Relaxed structures: bilayer TiTeS

The layers stand free in vacuum.

One layer alone (1 S, 1 Te and 1 Ti atoms), relaxed in r2SCAN+rVV10:
3
Lattice="3.5872 0 0 -1.7936 3.1066 0 0 0 25.92" pbc="T T F"
Te 0 0 14.586
Ti 0 2.071 16.459
S 1.794 1.036 17.667
